Relaxed crystal structures

NaCuCo2O4 (P-3m1), relaxed in r2SCAN+U:
{"group": "P-3m1", "cell": {"a": 2.86, "c": 10.81}, "sites": [["Cu", "1a", 0, 0, 0], ["Na", "1b", 0, 0, 0.5], ["O", "2c", 0, 0, 0.1697], ["Co", "2d", "1/3", "2/3", 0.2591], ["O", "2d", "2/3", "1/3", 0.3517]]}

CaCo2O4 (P2/m), relaxed in r2SCAN+U:
{"group": "P2/m", "cell": {"a": 4.821, "b": 2.927, "c": 5.513, "beta": 107.27}, "sites": [["Co", "1a", 0, 0, 0], ["Co", "1e", 0.5, 0.5, 0], ["Ca", "1f", 0, 0.5, 0.5], ["O", "2m", 0.7287, 0, 0.1922], ["O", "2n", 0.2259, 0.5, 0.1863]]}

Na2CoRhO4 (P-3m1), relaxed in r2SCAN+U:
{"group": "P-3m1", "cell": {"a": 2.984, "c": 10.508}, "sites": [["Co", "1a", 0, 0, 0], ["Rh", "1b", 0, 0, 0.5], ["Na", "2d", "2/3", "1/3", 0.244], ["O", "2d", "1/3", "2/3", 0.0912], ["O", "2d", "1/3", "2/3", 0.3947]]}

NaCoO2 (R3m), relaxed in r2SCAN+U:
{"group": "R3m", "cell": {"a": 2.864, "c": 15.917}, "sites": [["Co", "3a", 0, 0, 0], ["Na", "3a", 0, 0, 0.1698], ["O", "3a", 0, 0, 0.3965], ["O", "3a", 0, 0, 0.6038]]}
